Relaxed structures: Pnma YScO3(001) on Pnma Sb2S3(100)

2 cells of YScO3(001) on 2 of Sb2S3(100), with [010] along [010]; the film is strained by −1.8% and −2.7% in the plane and +1.8% along its normal. The learned potential PET-MAD placed the film on the substrate, for up to three pairs of terminations. DFT then relaxed up to 6 Å on each side of the interface, with the rest of the substrate held and the rest of the film rigid, and the same atoms of each slab alone.

The strained slab of Pnma YScO3(001) alone (84 O, 28 Sc and 28 Y atoms), relaxed in r2SCAN+rVV10:
140
Lattice="7.6777 0 0 0 11.2201 0 0 0 32" pbc="T T F"
O 0.955 1.482 6.916
O 2.949 4.673 6.921
O 6.639 4.673 6.921
O 0.955 7.093 6.916
O 2.949 10.283 6.921
O 6.639 10.283 6.921
Y 0.955 3.628 7.396
Y 0.955 9.238 7.396
Sc 2.787 0.909 7.71
Sc 6.801 0.91 7.711
Y 4.794 3.729 7.689
Sc 2.787 6.52 7.71
Sc 6.801 6.52 7.711
Y 4.794 9.339 7.689
O 4.794 1.482 7.758
O 4.794 7.092 7.758
O 2.416 2.768 8.858
O 7.172 2.768 8.859
O 2.416 8.378 8.858
O 7.172 8.378 8.859
O 2.523 0.195 9.545
O 7.063 0.196 9.546
O 2.523 5.805 9.545
O 7.063 5.806 9.546
O 4.793 4.301 9.757
O 4.793 9.911 9.757
Y 0.955 1.523 10.411
Y 0.955 7.134 10.411
Sc 2.848 3.974 10.467
Sc 6.738 3.974 10.469
Sc 2.848 9.584 10.467
Sc 6.738 9.584 10.469
Y 4.795 0.828 10.609
Y 4.795 6.438 10.609
O 0.954 3.685 11.199
O 0.954 9.295 11.199
O 3.407 2.288 11.564
O 6.18 2.289 11.565
O 3.407 7.898 11.564
O 6.18 7.899 11.565
O 3.367 5.077 12.196
O 6.21 5.079 12.195
O 3.367 10.687 12.196
O 6.21 10.689 12.195
O 0.955 0.88 12.525
O 0.955 6.49 12.525
Sc 2.876 1.199 13.242
Sc 6.715 1.2 13.242
Y 4.791 3.671 13.165
Sc 2.876 6.809 13.242
Sc 6.715 6.81 13.242
Y 4.791 9.281 13.165
Y 0.96 4.339 13.317
Y 0.96 9.949 13.317
O 4.794 1.515 13.957
O 4.794 7.125 13.957
O 2.379 2.929 14.291
O 7.217 2.932 14.292
O 2.379 8.539 14.291
O 7.217 8.542 14.292
O 2.381 0.126 14.951
O 7.216 0.128 14.951
O 2.381 5.736 14.951
O 7.216 5.738 14.951
O 4.794 4.319 15.284
O 4.794 9.929 15.284
Y 0.961 1.534 15.924
Y 0.961 7.144 15.924
Sc 2.874 4.006 15.999
Sc 6.714 4.005 16
Sc 2.874 9.617 15.999
Sc 6.714 9.615 16
Y 4.791 0.867 16.074
Y 4.791 6.477 16.074
O 0.954 3.687 16.716
O 0.954 9.297 16.716
O 3.366 2.273 17.046
O 6.209 2.275 17.049
O 3.366 7.883 17.046
O 6.209 7.885 17.049
O 3.367 5.077 17.711
O 6.21 5.079 17.71
O 3.367 10.687 17.711
O 6.21 10.689 17.71
O 0.955 0.88 18.04
O 0.955 6.49 18.04
Y 4.791 3.671 18.68
Y 4.791 9.281 18.68
Sc 2.876 1.199 18.757
Sc 6.715 1.2 18.757
Y 0.96 4.339 18.832
Sc 2.876 6.809 18.757
Sc 6.715 6.81 18.757
Y 0.96 9.949 18.832
O 4.794 1.515 19.473
O 4.794 7.125 19.473
O 2.379 2.929 19.807
O 7.217 2.932 19.807
O 2.379 8.539 19.807
O 7.217 8.542 19.807
O 2.339 0.109 20.425
O 7.251 0.112 20.425
O 2.339 5.719 20.425
O 7.251 5.722 20.425
O 4.796 4.328 20.795
O 4.796 9.938 20.795
Y 0.958 1.576 21.376
Y 0.958 7.186 21.376
Sc 2.901 4.041 21.535
Sc 6.693 4.042 21.534
Sc 2.901 9.651 21.535
Sc 6.693 9.652 21.534
Y 4.797 0.88 21.594
Y 4.797 6.49 21.594
O 0.957 3.715 22.238
O 0.957 9.325 22.238
O 3.211 2.198 22.448
O 3.211 7.808 22.448
O 6.375 2.204 22.453
O 6.375 7.815 22.453
O 3.344 5.24 23.138
O 6.253 5.243 23.137
O 3.344 10.85 23.138
O 6.253 10.853 23.137
O 0.959 0.904 24.289
Sc 2.963 1.494 24.29
Sc 6.632 1.496 24.292
Y 0.961 4.272 24.314
O 0.959 6.514 24.289
Sc 2.963 7.104 24.29
Sc 6.632 7.106 24.292
Y 0.961 9.883 24.314
Y 4.8 4.392 24.608
Y 4.8 10.002 24.608
O 4.798 0.916 25.095
O 2.806 3.336 25.089
O 6.795 3.338 25.089
O 4.798 6.526 25.095
O 2.806 8.946 25.089
O 6.795 8.948 25.089
